Relaxed crystal structures

Sr2Si5 (Amm2), relaxed in r2SCAN:
{"group": "Amm2", "cell": {"a": 4.257, "b": 4.549, "c": 16.222}, "sites": [["Sr", "2b", 0.5, 0, 0.1428], ["Sr", "2a", 0, 0, 0.3587], ["Si", "2a", 0, 0, 0.0023], ["Si", "2a", 0, 0, 0.5715], ["Si", "2a", 0, 0, 0.7149], ["Si", "2b", 0.5, 0, 0.7867], ["Si", "2b", 0.5, 0, 0.9299]]}
